Relaxed surfaces of PbSn2TePo2 (I4/mmm)

Miller indices refer to the conventional cell with roughly a = 4.6 Å, c = 19.4 Å. A slab's termination, or an adsorbate's site, needn't be the most stable one. Unless it was free, the lattice is the bulk crystal's, which may come from another functional.

A (001) slab (2 Pb, 4 Po, 4 Sn and 2 Te atoms), relaxed in r2SCAN+rVV10:
12
Lattice="4.5776 0 0 0 4.5776 0 0 0 30.6981" pbc="T T F"
Po 0 0 7.166
Sn 2.289 2.289 7.523
Pb 0 0 10.316
Te 2.289 2.289 10.491
Po 0 0 13.74
Sn 2.289 2.289 13.817
Sn 0 0 16.881
Po 2.289 2.289 16.958
Te 0 0 20.207
Pb 2.289 2.289 20.382
Sn 0 0 23.175
Po 2.289 2.289 23.532

A (310) slab (8 Pb, 16 Po, 16 Sn and 8 Te atoms), relaxed in r2SCAN+rVV10:
48
Lattice="12.1128 0 0 3.4632 11.6072 0 0 0 24.5529" pbc="T T F"
Po 2.695 1.876 7.197
Te 7.826 5.752 7.222
Po 13.007 9.561 7.197
Pb 12.108 0.006 7.48
Sn 5.277 3.932 7.526
Sn 10.299 7.674 7.526
Po 3.442 6.143 8.521
Po 8.705 10.065 8.521
Te 10.421 2.27 8.562
Sn 8.026 0.181 8.671
Sn 13.108 3.968 8.671
Pb 6.207 7.925 8.687
Sn 3.316 0.854 9.975
Pb 8.627 4.677 9.96
Sn 13.809 8.674 9.975
Te 4.335 10.437 10.13
Po 6.051 2.637 10.161
Po 11.319 6.562 10.161
Sn 4.386 5.066 11.295
Sn 9.468 8.853 11.295
Pb 11.219 1.2 11.415
Po 1.752 3.151 11.516
Te 6.92 6.969 11.495
Po 12.056 10.83 11.516
Po 2.577 7.295 13.037
Po 7.848 11.224 13.037
Te 9.521 3.478 13.058
Pb 5.222 9.246 13.138
Sn 6.973 1.594 13.258
Sn 12.055 5.381 13.258
Te 12.106 0.01 14.423
Po 5.122 3.884 14.392
Po 10.39 7.809 14.392
Sn 2.632 1.773 14.578
Pb 7.814 5.769 14.593
Sn 13.125 9.592 14.578
Pb 10.234 2.521 15.866
Sn 3.333 6.478 15.882
Sn 8.415 10.265 15.882
Po 7.736 0.381 16.032
Po 12.999 4.303 16.032
Te 6.019 8.177 15.991
Sn 6.142 2.772 17.027
Sn 11.164 6.514 17.027
Pb 4.333 10.441 17.073
Te 8.615 4.694 17.331
Po 3.434 0.885 17.356
Po 13.746 8.57 17.356

A (211) slab (12 Pb, 24 Po, 24 Sn and 12 Te atoms), relaxed in r2SCAN+rVV10 with the first 26 atoms held:
72
Lattice="10.2378 0 0 4.0974 19.529 0 0 0 26.6353" pbc="T T F"
Pb 8.191 7.94 11.282
Pb 5.121 17.705 11.282
Po 5.077 6.961 11.626
Po 12.244 16.726 11.626
Sn 1.981 5.988 11.968
Sn 9.149 15.752 11.968
Te 9.214 5.043 12.3
Te 6.144 14.808 12.3
Sn 6.21 4.098 12.632
Sn 3.14 13.863 12.632
Po 3.114 3.125 12.974
Po 10.282 12.89 12.974
Pb 10.238 2.146 13.318
Pb 7.168 11.91 13.318
Po 7.123 1.167 13.662
Po 4.053 10.931 13.662
Sn 4.028 0.194 14.004
Sn 11.196 9.958 14.004
Te 8.191 9.013 14.336
Te 5.121 18.778 14.336
Sn 5.186 8.069 14.668
Sn 12.354 17.833 14.668
Po 2.091 7.095 15.009
Po 9.259 16.86 15.009
Pb 9.214 6.116 15.354
Pb 6.144 15.881 15.354
Po 11.387 18.634 7.513
Pb 4.143 19.345 7.494
Po 4.256 8.898 7.574
Sn 11.67 7.864 8.049
Sn 8.039 17.473 8.153
Te 8.202 7.05 8.3
Te 5.138 16.591 8.259
Sn 5.393 6.266 8.636
Sn 12.193 15.885 8.712
Po 2.102 5.029 8.883
Po 9.204 14.793 8.875
Pb 9.232 4.373 9.282
Pb 6.094 13.652 9.488
Po 6.14 3.033 9.66
Po 3.031 12.78 9.66
Sn 3.194 2.203 10.091
Te 10.253 1.057 10.235
Sn 10.208 11.803 10.166
Te 7.205 10.856 10.333
Sn 7.286 0.257 10.36
Sn 4.218 9.951 10.376
Po 11.333 8.928 10.895
Po 8.246 18.681 10.897
Po 6.072 5.129 15.74
Po 13.257 14.904 15.738
Te 10.201 3.2 16.302
Sn 2.949 4.105 16.26
Sn 10.119 13.799 16.276
Te 7.153 13 16.4
Sn 7.197 2.254 16.469
Sn 3.973 11.853 16.544
Po 4.136 1.276 16.975
Po 11.266 11.024 16.976
Pb 1.074 0.404 17.147
Pb 8.173 9.683 17.353
Po 5.066 9.028 17.752
Po 12.299 18.792 17.76
Sn 9.31 17.7 17.923
Sn 1.774 7.79 18
Te 9.203 7.006 18.335
Te 6.127 16.994 18.376
Sn 13.464 16.112 18.483
Sn 5.735 6.192 18.586
Po 2.912 5.158 19.062
Pb 7.122 14.24 19.141
Po 10.115 14.952 19.123

A (110) slab (5 Pb, 10 Po, 10 Sn and 5 Te atoms), relaxed in r2SCAN+rVV10:
30
Lattice="6.4737 0 0 -3.2368 9.7126 0 0 0 27.3674" pbc="T T F"
Te 3.237 0 7.216
Po 0 3.284 7.227
Po 3.237 6.429 7.227
Pb 0 0 7.378
Sn 3.237 3.152 7.416
Sn 0 6.56 7.416
Sn 0 3.17 10.325
Sn 3.237 6.543 10.325
Te 0 0 10.435
Pb 3.237 0 10.352
Po 3.237 3.282 10.453
Po 0 6.43 10.453
Pb 0 0 13.684
Te 3.237 0 13.684
Sn 3.237 3.17 13.684
Po 0 3.287 13.684
Po 3.237 6.426 13.684
Sn 0 6.542 13.684
Te 0 0 16.932
Po 3.237 3.282 16.914
Po 0 6.43 16.914
Pb 3.237 0 17.015
Sn 0 3.17 17.042
Sn 3.237 6.543 17.042
Pb 0 0 19.99
Sn 3.237 3.152 19.951
Sn 0 6.56 19.951
Po 0 3.284 20.141
Po 3.237 6.429 20.141
Te 3.237 0 20.151
